Relaxed structures: P-3m1 BaMg2P2(0001) on Fdd2 Sr3P4(010)

5 cells of BaMg2P2(0001) on 2 of Sr3P4(010), with [1-100] along [101]; the film is strained by +3.9% and −2.1% in the plane and −0.3% along its normal. The learned potential PET-MAD placed the film on the substrate, for up to three pairs of terminations. DFT then relaxed up to 6 Å on each side of the interface, with the rest of the substrate held and the rest of the film rigid, and the same atoms of each slab alone.

The interface (15 Ba, 30 Mg, 78 P and 36 Sr atoms), relaxed in r2SCAN+rVV10:
159
Lattice="2.9185 7.1356 0 -8.7556 7.1356 0 0 0 60.48" pbc="T T F"
Sr -0.114 0.204 6.735
Sr -3.033 7.34 6.735
P -5.947 8.416 6.713
P -0.11 8.416 6.713
P -4.349 4.746 7.926
P 1.488 4.746 7.926
P -7.279 9.612 8.026
P -1.442 9.612 8.026
Sr -1.486 3.476 8.213
Sr -4.405 10.611 8.213
P -2.983 5.839 9.364
P -5.901 12.974 9.364
Sr -5.869 7.068 9.474
Sr -0.032 7.068 9.474
Sr -7.281 10.682 10.958
Sr -1.443 10.682 10.958
P -1.505 2.248 11.061
P -4.424 9.384 11.061
P -5.846 5.984 12.414
P -0.009 5.984 12.414
Sr -2.94 7.136 12.394
Sr 2.897 7.136 12.394
P -5.847 8.287 12.375
P -0.009 8.287 12.375
P -4.433 4.876 13.731
P 1.404 4.876 13.731
Sr -1.451 3.6 13.812
Sr -4.37 10.736 13.812
Sr -5.829 7.168 15.315
Sr 0.008 7.168 15.315
P -0.055 1.308 15.397
P -2.974 8.444 15.397
P -1.469 2.417 16.714
Sr 1.438 3.568 16.733
P -4.387 9.552 16.714
Sr -1.481 10.703 16.733
P -1.469 4.719 16.753
P -4.387 11.854 16.753
P -5.892 5.827 18.069
P -0.055 5.827 18.069
Sr -2.911 7.103 18.151
Sr -5.829 14.239 18.151
Sr -1.451 3.535 19.654
P -7.352 9.395 19.736
P -1.515 9.395 19.736
Sr -4.37 10.671 19.654
P -0.009 1.151 21.053
P -2.928 5.984 21.092
Sr -5.859 7.136 21.072
Sr -0.022 7.136 21.072
P -2.928 8.287 21.053
P -5.846 13.12 21.092
P -1.515 4.876 22.408
P -4.433 12.012 22.408
Sr -4.37 3.6 22.49
Sr 1.467 3.6 22.49
Sr 0.008 0.033 23.993
Sr -2.911 7.168 23.993
P -5.892 8.444 24.075
P -0.055 8.444 24.075
Sr -1.481 3.568 25.411
P -4.387 4.719 25.431
P 1.45 4.719 25.431
P -7.306 9.552 25.392
P -1.469 9.552 25.392
Sr -4.4 10.703 25.411
P -2.959 5.843 26.743
P -5.898 12.961 26.758
Sr -5.769 7.148 26.862
Sr -0.018 7.1 26.884
Sr -1.483 10.645 28.226
P -1.448 2.222 28.306
Sr -7.267 10.659 28.34
P -4.484 9.436 28.579
Sr -5.828 14.196 29.649
P -5.871 6.004 29.703
P 0.099 8.459 29.845
Sr -2.913 7.301 29.935
P -5.844 8.268 29.977
P -0.013 6.234 30.06
P -4.355 4.888 30.794
Sr -1.587 3.859 30.872
P 1.45 4.844 31.038
Sr -4.318 10.794 31.323
Mg -5.459 7.903 32.891
Mg -0.913 6.818 32.978
Mg -4.539 3.959 33.135
P -2.801 8.612 33.275
Mg -6.176 12.502 33.313
Mg -0.411 2.398 33.615
P -2.008 4.382 33.877
P -6.407 5.67 33.858
P -6.702 9.958 33.983
P 1.341 7.344 34.135
Ba -3.721 6.328 35.869
Ba -4.263 10.49 35.889
Ba -0.245 9.188 36.033
Ba 0.402 4.877 36.082
Ba -7.736 7.636 36.073
P -0.6 2.485 38.095
P -4.686 3.912 38.095
P -1.184 6.766 38.095
P -5.27 8.194 38.095
P -5.854 12.475 38.095
Mg -2.175 4.408 38.852
Mg -6.261 5.835 38.852
Mg 1.327 7.263 38.852
Mg -2.759 8.69 38.852
Mg -6.845 10.117 38.852
Mg -0.584 2.467 40.704
Mg -4.67 3.894 40.704
Mg -1.167 6.749 40.704
Mg -5.253 8.176 40.704
Mg -5.837 12.457 40.704
P -2.158 4.391 41.461
P -6.244 5.818 41.461
P 1.344 7.245 41.461
P -2.742 8.672 41.461
P -6.828 10.099 41.461
Ba 0.373 4.865 43.558
Ba -3.713 6.293 43.558
Ba -7.799 7.72 43.558
Ba -0.211 9.147 43.558
Ba -4.297 10.574 43.558
P -0.6 2.485 45.653
P -4.686 3.912 45.653
P -1.184 6.766 45.653
P -5.27 8.194 45.653
P -5.854 12.475 45.653
Mg -2.175 4.408 46.41
Mg -6.261 5.835 46.41
Mg 1.327 7.263 46.41
Mg -2.759 8.69 46.41
Mg -6.845 10.117 46.41
Mg -0.584 2.467 48.262
Mg -4.67 3.894 48.262
Mg -1.167 6.749 48.262
Mg -5.253 8.176 48.262
Mg -5.837 12.457 48.262
P -2.158 4.391 49.019
P -6.244 5.818 49.019
P 1.344 7.245 49.019
P -2.742 8.672 49.019
P -6.828 10.099 49.019
Ba 0.359 4.88 51.095
Ba -3.727 6.308 51.095
Ba -7.813 7.735 51.095
Ba -0.224 9.162 51.095
Ba -4.31 10.589 51.095
P -0.609 2.501 53.26
P -4.695 3.928 53.26
P -1.193 6.782 53.26
P -5.279 8.209 53.26
P -5.862 12.491 53.26
Mg -2.183 4.423 53.805
Mg -6.269 5.85 53.805
Mg 1.319 7.277 53.805
Mg -2.767 8.704 53.805
Mg -6.853 10.131 53.805

The strained slab of P-3m1 BaMg2P2(0001) alone (15 Ba, 30 Mg and 30 P atoms), relaxed in r2SCAN+rVV10:
75
Lattice="2.9185 7.1356 0 -8.7556 7.1356 0 0 0 33.6" pbc="T T F"
Mg -0.557 2.462 6.552
Mg -4.643 3.889 6.552
Mg -1.14 6.743 6.552
Mg -5.226 8.17 6.552
Mg -5.81 12.451 6.552
P -2.131 4.383 7.097
P -6.217 5.81 7.097
P 1.371 7.237 7.097
P -2.715 8.664 7.097
P -6.8 10.091 7.097
Ba 0.401 4.856 9.262
Ba -3.685 6.283 9.262
Ba -7.771 7.71 9.262
Ba -0.183 9.137 9.262
Ba -4.269 10.564 9.262
P -0.582 2.493 11.338
P -4.668 3.92 11.338
P -1.165 6.774 11.338
P -5.252 8.201 11.338
P -5.835 12.482 11.338
Mg -2.156 4.416 12.095
Mg -6.242 5.843 12.095
Mg 1.346 7.27 12.095
Mg -2.74 8.697 12.095
Mg -6.826 10.124 12.095
Mg -0.565 2.475 13.947
Mg -4.651 3.902 13.947
Mg -1.149 6.756 13.947
Mg -5.235 8.183 13.947
Mg -5.818 12.465 13.947
P -2.14 4.398 14.704
P -6.226 5.825 14.704
P 1.362 7.252 14.704
P -2.724 8.68 14.704
P -6.81 10.107 14.704
Ba 0.391 4.873 16.801
Ba -3.695 6.3 16.801
Ba -7.781 7.727 16.801
Ba -0.193 9.154 16.801
Ba -4.279 10.582 16.801
P -0.582 2.493 18.896
P -4.668 3.92 18.896
P -1.165 6.774 18.896
P -5.252 8.201 18.896
P -5.835 12.482 18.896
Mg -2.156 4.416 19.653
Mg -6.242 5.843 19.653
Mg 1.346 7.27 19.653
Mg -2.74 8.697 19.653
Mg -6.826 10.124 19.653
Mg -0.565 2.475 21.505
Mg -4.651 3.902 21.505
Mg -1.149 6.756 21.505
Mg -5.235 8.183 21.505
Mg -5.818 12.465 21.505
P -2.14 4.398 22.262
P -6.226 5.825 22.262
P 1.362 7.252 22.262
P -2.724 8.68 22.262
P -6.81 10.107 22.262
Ba 0.378 4.888 24.338
Ba -3.708 6.315 24.338
Ba -7.794 7.742 24.338
Ba -0.206 9.169 24.338
Ba -4.292 10.596 24.338
P -0.591 2.508 26.503
P -4.676 3.935 26.503
P -1.174 6.79 26.503
P -5.26 8.217 26.503
P -5.844 12.498 26.503
Mg -2.165 4.43 27.048
Mg -6.251 5.857 27.048
Mg 1.337 7.284 27.048
Mg -2.748 8.711 27.048
Mg -6.834 10.139 27.048
